Relaxed structures: I41/a CaWO4(001) on Fd-3m Gd2Ti2O7(100)

2 cells of CaWO4(001) on 1 of Gd2Ti2O7(100), with [1-10] along [011]; the film is strained by −3.0% and −3.0% in the plane and +2.5% along its normal. The learned potential PET-MAD placed the film on the substrate, for up to three pairs of terminations. DFT then relaxed up to 6 Å on each side of the interface, with the rest of the substrate held and the rest of the film rigid, and the same atoms of each slab alone.

The interface (14 Ca, 16 Gd, 112 O, 16 Ti and 14 W atoms), relaxed in r2SCAN+rVV10:
172
Lattice="7.1646 0 0 0 7.1646 0 0 0 56" pbc="T T F"
O 5.03 2.014 6.938
O 5.033 5.145 6.934
Ti 4.949 3.58 7.842
Gd 5.477 7.16 7.852
O 3.422 3.583 8.97
O 3.854 -0.001 9.184
O 5.863 2.287 9.254
O 5.864 4.877 9.251
O 7.136 7.164 9.681
Gd 3.678 1.801 10.347
Gd 3.675 5.367 10.349
Ti 6.974 1.732 10.528
Ti 6.972 5.425 10.531
O 0.037 3.582 11.306
O 1.577 1.48 11.469
O 1.576 5.686 11.47
O 5.633 1.466 11.715
O 3.62 3.581 11.713
O 5.631 5.698 11.715
O 3.606 7.163 12.227
Ti 1.885 0 12.817
Gd 1.781 3.582 12.839
Gd 5.349 3.583 12.958
Ti 5.394 0 13.059
O 0 0 13.706
O 2.122 1.461 14.174
O 5.043 1.461 14.174
O 0 3.582 14.174
O 2.122 5.704 14.174
O 5.043 5.704 14.174
O 3.582 3.582 14.642
Gd 0 1.791 15.441
Ti 3.582 1.791 15.441
Gd 0 5.373 15.441
Ti 3.582 5.373 15.441
O 3.582 0 16.24
O 0 0 16.707
O 2.122 2.122 16.707
O 5.043 2.122 16.707
O 2.122 5.043 16.707
O 5.043 5.043 16.707
O 0 3.582 17.175
Gd 1.791 0 17.974
Gd 5.373 0 17.974
Ti 1.791 3.582 17.974
Ti 5.373 3.582 17.974
O 3.582 3.582 18.773
O 3.582 0 19.24
O 1.461 2.122 19.24
O 5.704 2.122 19.24
O 1.461 5.043 19.24
O 5.704 5.043 19.24
O 0 0 19.708
Ti 0 1.791 20.507
Gd 3.582 1.791 20.507
Ti 0 5.373 20.507
Gd 3.582 5.373 20.507
O 0 3.582 21.306
O 1.461 1.461 21.773
O 5.704 1.461 21.773
O 3.582 3.582 21.773
O 1.461 5.704 21.773
O 5.704 5.704 21.773
O 3.582 0 22.241
Ti 1.8 0.001 22.903
Gd 1.749 3.581 22.992
Gd 5.368 3.581 23.114
Ti 5.443 7.163 23.14
O 0.022 -0.001 23.722
O 2.06 1.467 24.257
O 0.033 3.583 24.272
O 2.058 5.696 24.25
O 5.131 1.48 24.458
O 5.126 5.688 24.453
O 3.615 3.583 24.717
Ti 3.385 5.413 25.447
Ti 3.394 1.746 25.452
Gd 0.104 1.785 25.65
Gd 0.1 5.382 25.645
O 3.582 7.16 26.208
O 0.261 0.001 26.828
O 2.272 2.247 26.772
O 2.243 4.933 26.76
O 7.111 3.578 27.04
Gd 2.061 7.161 28.136
Ti 1.424 3.579 28.232
O 1.757 2.072 29.196
O 2.014 5.062 29.234
O 3.7 0.211 29.745
O 7.051 3.866 29.71
O 4.208 3.181 29.825
O 0.378 6.948 29.799
W 3.753 1.748 30.734
W 0.302 5.357 30.662
Ca 0.211 1.813 30.922
Ca 3.741 5.254 30.869
O 5.952 5.614 31.573
O 5.201 1.446 31.73
O 2.369 2.05 31.838
O 1.592 5.073 31.87
O 0.519 0.295 32.744
O 3.433 6.79 32.709
O 7.004 3.221 32.756
O 4.137 3.888 32.753
Ca 5.558 7.109 33.649
Ca 1.985 3.534 33.708
W 5.566 3.531 33.75
W 1.982 7.112 33.703
O 2.304 1.4 34.688
O 5.241 2.05 34.695
O 5.895 5.013 34.69
O 1.677 5.662 34.698
O 7.071 0.297 35.569
O 0.479 3.182 35.572
O 3.489 3.88 35.569
O 4.061 6.765 35.572
W 0.192 1.739 36.576
Ca 3.774 1.739 36.58
Ca 0.191 5.321 36.58
W 3.774 5.321 36.576
O 1.633 1.443 37.579
O 5.917 2.022 37.587
O 5.215 5.026 37.579
O 2.334 5.604 37.587
O 4.127 0.228 38.452
O 3.424 3.236 38.461
O 0.544 3.81 38.452
O 7.006 6.819 38.461
W 1.983 3.53 39.465
Ca 5.566 3.53 39.461
Ca 1.984 7.112 39.461
W 5.565 7.112 39.465
O 5.855 1.392 40.467
O 1.695 2.088 40.471
O 2.272 4.974 40.467
O 5.277 5.67 40.471
O 3.489 0.297 41.336
O 4.061 3.182 41.339
O 7.071 3.88 41.336
O 0.479 6.765 41.339
Ca 0.191 1.739 42.347
W 3.774 1.739 42.343
W 0.192 5.321 42.343
Ca 3.774 5.321 42.347
O 5.215 1.443 43.346
O 1.633 5.026 43.346
O 2.334 2.022 43.354
O 5.917 5.604 43.354
O 0.528 0.254 44.261
O 7.02 3.215 44.265
O 4.111 3.836 44.261
O 3.437 6.797 44.265
W 5.565 3.528 45.243
W 1.983 7.111 45.243
Ca 1.982 3.529 45.265
Ca 5.565 7.111 45.265
O 2.263 1.411 46.22
O 5.281 2.064 46.219
O 5.845 4.993 46.22
O 1.698 5.646 46.219
O 7.07 0.219 47.175
O 0.473 3.255 47.175
O 3.487 3.801 47.175
O 4.055 6.837 47.175
W 0.186 1.737 48.104
Ca 3.768 1.736 48.091
Ca 0.186 5.318 48.091
W 3.768 5.319 48.104
O 1.625 1.528 49.101
O 5.91 1.954 49.099
O 5.207 5.11 49.101
O 2.327 5.536 49.099

The strained slab of I41/a CaWO4(001) alone (14 Ca, 56 O and 14 W atoms), relaxed in r2SCAN+rVV10:
84
Lattice="7.1646 0 0 0 7.1646 0 0 0 33.6" pbc="T T F"
O 3.538 0.314 7.192
O 3.945 3.171 7.19
O 7.119 3.902 7.191
O 0.361 6.759 7.191
Ca 0.158 1.748 8.189
W 3.741 1.743 8.203
W 0.159 5.331 8.203
Ca 3.741 5.325 8.189
O 5.267 1.475 9.129
O 2.214 2.017 9.127
O 1.685 5.058 9.128
O 5.797 5.6 9.129
O 0.479 0.222 10.046
O 7.003 3.269 10.046
O 4.061 3.804 10.047
O 3.421 6.852 10.045
Ca 1.95 3.537 11.02
W 5.533 3.537 11.025
W 1.95 7.119 11.024
Ca 5.532 7.12 11.021
O 2.251 1.408 12.011
O 5.236 2.084 12.015
O 5.833 4.99 12.012
O 1.653 5.667 12.014
O 7.04 0.303 12.908
O 0.447 3.188 12.911
O 3.457 3.885 12.908
O 4.029 6.77 12.911
W 0.16 1.744 13.915
Ca 3.742 1.745 13.919
Ca 0.16 5.327 13.919
W 3.742 5.327 13.915
O 1.601 1.449 14.918
O 5.885 2.027 14.925
O 5.184 5.031 14.918
O 2.303 5.61 14.925
O 4.095 0.234 15.791
O 3.392 3.242 15.8
O 0.512 3.816 15.791
O 6.974 6.824 15.8
W 1.951 3.535 16.804
Ca 5.534 3.536 16.8
Ca 1.952 7.118 16.8
W 5.533 7.118 16.804
O 5.823 1.397 17.806
O 1.663 2.094 17.81
O 2.241 4.98 17.806
O 5.246 5.676 17.81
O 3.457 0.303 18.675
O 4.029 3.188 18.678
O 7.04 3.885 18.675
O 0.447 6.77 18.678
Ca 0.16 1.745 19.686
W 3.742 1.744 19.682
W 0.16 5.327 19.682
Ca 3.742 5.327 19.686
O 5.184 1.449 20.685
O 2.303 2.027 20.693
O 1.601 5.031 20.685
O 5.885 5.61 20.693
O 0.497 0.26 21.6
O 6.988 3.22 21.604
O 4.079 3.842 21.6
O 3.406 6.803 21.604
Ca 1.951 3.534 22.604
W 5.533 3.534 22.582
W 1.951 7.116 22.582
Ca 5.533 7.117 22.604
O 2.231 1.417 23.559
O 5.249 2.07 23.558
O 5.813 4.999 23.559
O 1.667 5.652 23.558
O 7.038 0.225 24.514
O 0.441 3.26 24.514
O 3.456 3.807 24.514
O 4.024 6.843 24.514
W 0.154 1.743 25.444
Ca 3.736 1.742 25.43
Ca 0.154 5.324 25.43
W 3.737 5.325 25.444
O 1.594 1.534 26.44
O 5.878 1.959 26.438
O 5.176 5.116 26.44
O 2.296 5.542 26.438

The interface (14 Ca, 16 Gd, 112 O, 16 Ti and 14 W atoms), relaxed in r2SCAN+rVV10:
172
Lattice="7.1646 0 0 0 7.1646 0 0 0 56" pbc="T T F"
O 5.513 2.291 6.95
Gd 5.752 0.437 8.203
Ti 5.379 3.554 8.205
O 6.356 5.143 8.687
O 3.74 3.996 8.805
O 3.885 0.129 9.104
O 1.278 2.473 9.23
O 5.597 2.273 9.479
O 0.008 0.127 9.835
Gd 3.258 2.054 10.068
Ti 0.162 1.99 10.51
Ti 7.054 5.514 10.46
Gd 3.554 5.621 10.465
O 0 3.735 11.362
O 1.519 5.792 11.432
O 5.591 5.749 11.494
O 3.566 3.656 11.62
O 1.574 1.573 11.689
O 5.838 1.506 11.844
O 3.573 7.155 12.238
Ti 5.386 0.123 12.933
Gd 5.361 3.546 12.891
Ti 1.835 0.036 12.955
Gd 1.836 3.604 12.954
O 0 0 13.719
O 2.122 1.461 14.187
O 5.043 1.461 14.187
O 0 3.582 14.187
O 2.122 5.704 14.187
O 5.043 5.704 14.187
O 3.582 3.582 14.655
Gd 0 1.791 15.454
Ti 3.582 1.791 15.454
Gd 0 5.373 15.454
Ti 3.582 5.373 15.454
O 3.582 0 16.253
O 0 0 16.72
O 2.122 2.122 16.72
O 5.043 2.122 16.72
O 2.122 5.043 16.72
O 5.043 5.043 16.72
O 0 3.582 17.188
Gd 1.791 0 17.987
Gd 5.373 0 17.987
Ti 1.791 3.582 17.987
Ti 5.373 3.582 17.987
O 3.582 3.582 18.786
O 3.582 0 19.253
O 1.461 2.122 19.253
O 5.704 2.122 19.253
O 1.461 5.043 19.253
O 5.704 5.043 19.253
O 0 0 19.721
Ti 0 1.791 20.52
Gd 3.582 1.791 20.52
Ti 0 5.373 20.52
Gd 3.582 5.373 20.52
O 0 3.582 21.319
O 1.461 1.461 21.786
O 5.704 1.461 21.786
O 3.582 3.582 21.786
O 1.461 5.704 21.786
O 5.704 5.704 21.786
O 3.582 0 22.254
Gd 5.406 3.569 23.049
Ti 5.398 7.136 23.01
Gd 1.772 3.639 23.078
Ti 1.79 7.05 23.056
O 7.144 0.014 23.772
O 2.158 5.701 24.23
O 5.116 5.649 24.27
O 2.025 1.468 24.439
O 7.163 3.552 24.359
O 5.084 1.457 24.482
O 3.578 3.509 24.681
Gd 7.137 1.606 25.535
Ti 3.474 1.724 25.483
Ti 3.778 5.251 25.552
Gd 6.979 5.269 25.817
O 3.619 7.145 26.128
O 2.119 4.931 26.696
O 4.974 4.855 26.762
O 0.359 7.129 26.901
O 0.17 3.317 27.13
O 2.726 2.132 27.29
Ti 1.745 3.599 27.893
Gd 2.287 6.875 27.912
O 2.145 4.933 29.238
O 3.913 6.814 29.657
O 0.515 2.94 29.775
O 4.371 3.614 29.79
O 0.942 0.196 29.855
W 3.956 5.175 30.527
W 0.647 1.588 30.905
Ca 4.227 1.603 30.857
Ca 0.566 5.162 30.851
O 5.485 5.5 31.439
O 6.263 1.321 31.764
O 2.151 1.925 31.813
O 2.738 4.989 31.847
O 0.227 3.663 32.646
O 0.904 6.754 32.639
O 3.86 0.168 32.742
O 4.511 3.058 32.741
Ca 5.943 6.931 33.62
W 5.964 3.347 33.693
Ca 2.398 3.409 33.663
W 2.384 6.971 33.653
O 5.656 4.833 34.633
O 2.069 1.247 34.653
O 6.287 1.881 34.657
O 2.668 5.52 34.653
O 4.457 0.135 35.532
O 3.885 3.02 35.528
O 0.875 3.717 35.532
O 0.303 6.602 35.528
Ca 0.588 1.578 36.539
W 4.17 1.579 36.535
W 0.588 5.161 36.535
Ca 4.17 5.16 36.539
O 2.731 1.295 37.546
O 5.612 1.874 37.538
O 6.313 4.878 37.546
O 2.029 5.456 37.538
O 0.238 0.081 38.421
O 0.941 3.089 38.412
O 3.82 3.663 38.421
O 4.523 6.672 38.412
W 2.379 3.37 39.424
Ca 5.962 3.37 39.421
Ca 2.38 6.952 39.421
W 5.961 6.952 39.424
O 5.674 1.229 40.43
O 2.669 1.926 40.427
O 2.091 4.812 40.43
O 6.251 5.508 40.427
O 0.875 0.135 41.299
O 0.303 3.02 41.296
O 4.457 3.717 41.299
O 3.885 6.602 41.296
W 0.588 1.579 42.303
Ca 4.17 1.578 42.307
Ca 0.588 5.16 42.307
W 4.17 5.161 42.303
O 6.313 1.295 43.313
O 2.029 1.874 43.306
O 2.731 4.878 43.313
O 5.612 5.456 43.306
O 3.834 0.103 44.225
O 4.507 3.063 44.22
O 0.251 3.685 44.225
O 0.925 6.646 44.22
Ca 2.379 3.371 45.224
W 5.961 3.371 45.203
W 2.379 6.954 45.203
Ca 5.961 6.953 45.224
O 2.095 1.253 46.178
O 6.241 1.906 46.179
O 5.677 4.835 46.178
O 2.659 5.489 46.179
O 4.452 0.063 47.134
O 3.884 3.098 47.135
O 0.869 3.645 47.134
O 0.301 6.68 47.135
Ca 0.582 1.581 48.05
W 4.164 1.58 48.064
W 0.582 5.162 48.064
Ca 4.164 5.163 48.05
O 2.724 1.364 49.058
O 5.604 1.789 49.06
O 6.306 4.946 49.058
O 2.022 5.372 49.06
